Relaxed surfaces of Na4Pt7Ga6 (Im-3m)

Miller indices refer to the conventional cell with roughly a = 8.3 Å. A slab's termination, or an adsorbate's site, needn't be the most stable one. Unless it was free, the lattice is the bulk crystal's, which may come from another functional.

A (100) slab with Ga6Na8Pt5 beyond the crystal's formula (Ga18Na16Pt19), relaxed in r2SCAN:
53
Lattice="8.2951 0 0 0 8.2951 0 0 0 27.2627" pbc="T T F"
Na 2.191 2.191 7.423
Na 6.104 2.191 7.423
Na 2.191 6.104 7.423
Na 6.104 6.104 7.423
Ga 0 0 8.122
Pt 2.164 0 9.42
Pt 6.131 0 9.42
Pt 0 2.164 9.42
Pt 0 6.131 9.42
Pt 4.148 4.148 9.525
Ga 4.148 1.587 9.574
Ga 1.587 4.148 9.574
Ga 6.708 4.148 9.574
Ga 4.148 6.708 9.574
Ga 0 0 10.994
Pt 4.148 0 11.57
Na 2.033 2.033 11.588
Na 6.263 2.033 11.588
Pt 0 4.148 11.57
Na 2.033 6.263 11.588
Na 6.263 6.263 11.588
Ga 4.148 4.148 12.069
Pt 0 0 13.631
Ga 2.592 0 13.631
Ga 5.704 0 13.631
Pt 4.148 2.081 13.631
Ga 0 2.592 13.631
Pt 2.081 4.148 13.631
Pt 6.214 4.148 13.631
Ga 0 5.704 13.631
Pt 4.148 6.214 13.631
Ga 4.148 4.148 15.193
Pt 4.148 0 15.693
Na 2.033 2.033 15.674
Na 6.263 2.033 15.674
Pt 0 4.148 15.693
Na 2.033 6.263 15.674
Na 6.263 6.263 15.674
Ga 0 0 16.269
Ga 4.148 1.587 17.689
Ga 1.587 4.148 17.689
Pt 4.148 4.148 17.738
Ga 6.708 4.148 17.689
Ga 4.148 6.708 17.689
Pt 2.164 0 17.843
Pt 6.131 0 17.843
Pt 0 2.164 17.843
Pt 0 6.131 17.843
Ga 0 0 19.14
Na 2.191 2.191 19.839
Na 6.104 2.191 19.839
Na 2.191 6.104 19.839
Na 6.104 6.104 19.839

A (100) slab with Ga6Na12Pt5 beyond the crystal's formula (Ga18Na20Pt19), relaxed in r2SCAN:
57
Lattice="8.2951 0 0 0 8.2951 0 0 0 27.2627" pbc="T T F"
Na 4.148 0 6.917
Na 0 4.148 6.917
Na 2.308 2.308 7.476
Na 5.987 2.308 7.476
Na 2.308 5.987 7.476
Na 5.987 5.987 7.476
Ga 0 0 8.02
Pt 2.172 0 9.318
Pt 6.123 0 9.318
Pt 0 2.172 9.318
Pt 0 6.123 9.318
Ga 4.148 1.589 9.639
Ga 1.589 4.148 9.639
Pt 4.148 4.148 9.569
Ga 6.706 4.148 9.639
Ga 4.148 6.706 9.639
Ga 0 0 10.92
Pt 4.148 0 11.582
Na 2.002 2.002 11.588
Na 6.293 2.002 11.588
Pt 0 4.148 11.582
Na 2.002 6.293 11.588
Na 6.293 6.293 11.588
Ga 4.148 4.148 12.095
Pt 0 0 13.631
Ga 2.594 0 13.631
Ga 5.701 0 13.631
Pt 4.148 2.081 13.631
Ga 0 2.594 13.631
Pt 2.081 4.148 13.631
Pt 6.214 4.148 13.631
Ga 0 5.701 13.631
Pt 4.148 6.214 13.631
Ga 4.148 4.148 15.167
Pt 4.148 0 15.681
Na 2.002 2.002 15.674
Na 6.293 2.002 15.674
Pt 0 4.148 15.681
Na 2.002 6.293 15.674
Na 6.293 6.293 15.674
Ga 0 0 16.343
Ga 4.148 1.589 17.624
Ga 1.589 4.148 17.624
Ga 6.706 4.148 17.624
Ga 4.148 6.706 17.624
Pt 4.148 4.148 17.693
Pt 2.172 0 17.945
Pt 6.123 0 17.945
Pt 0 2.172 17.945
Pt 0 6.123 17.945
Ga 0 0 19.243
Na 2.308 2.308 19.787
Na 5.987 2.308 19.787
Na 2.308 5.987 19.787
Na 5.987 5.987 19.787
Na 4.148 0 20.346
Na 0 4.148 20.346

A (100) slab with Na4 beyond the crystal's formula (Ga18Na16Pt21), relaxed in r2SCAN:
55
Lattice="8.2951 0 0 0 8.2951 0 0 0 27.2627" pbc="T T F"
Na 2.147 2.192 7.321
Na 6.149 2.192 7.321
Na 2.147 6.103 7.321
Na 6.149 6.103 7.321
Pt 0 4.148 7.654
Ga 0 0 8.094
Pt 2.184 0 9.362
Pt 6.111 0 9.362
Ga 4.148 1.593 9.524
Pt 0 2.089 9.473
Pt 0 6.206 9.473
Ga 4.148 6.702 9.524
Ga 1.639 4.148 9.586
Pt 4.148 4.148 9.57
Ga 6.656 4.148 9.586
Ga 0 0 10.997
Pt 4.148 0 11.541
Na 2.043 2.028 11.582
Na 6.252 2.028 11.582
Pt 0 4.148 11.556
Na 2.043 6.268 11.582
Na 6.252 6.268 11.582
Ga 4.148 4.148 12.1
Pt 0 0 13.631
Ga 2.592 0 13.631
Ga 5.703 0 13.631
Pt 4.148 2.064 13.631
Ga 0 2.598 13.631
Pt 2.074 4.148 13.631
Pt 6.222 4.148 13.631
Ga 0 5.697 13.631
Pt 4.148 6.231 13.631
Ga 4.148 4.148 15.163
Pt 4.148 0 15.721
Na 2.043 2.028 15.681
Na 6.252 2.028 15.681
Pt 0 4.148 15.707
Na 2.043 6.268 15.681
Na 6.252 6.268 15.681
Ga 0 0 16.265
Ga 4.148 1.593 17.738
Ga 1.639 4.148 17.677
Pt 4.148 4.148 17.693
Ga 6.656 4.148 17.677
Ga 4.148 6.702 17.738
Pt 0 2.089 17.79
Pt 0 6.206 17.79
Pt 2.184 0 17.901
Pt 6.111 0 17.901
Ga 0 0 19.169
Pt 0 4.148 19.608
Na 2.147 2.192 19.942
Na 6.149 2.192 19.942
Na 2.147 6.103 19.942
Na 6.149 6.103 19.942
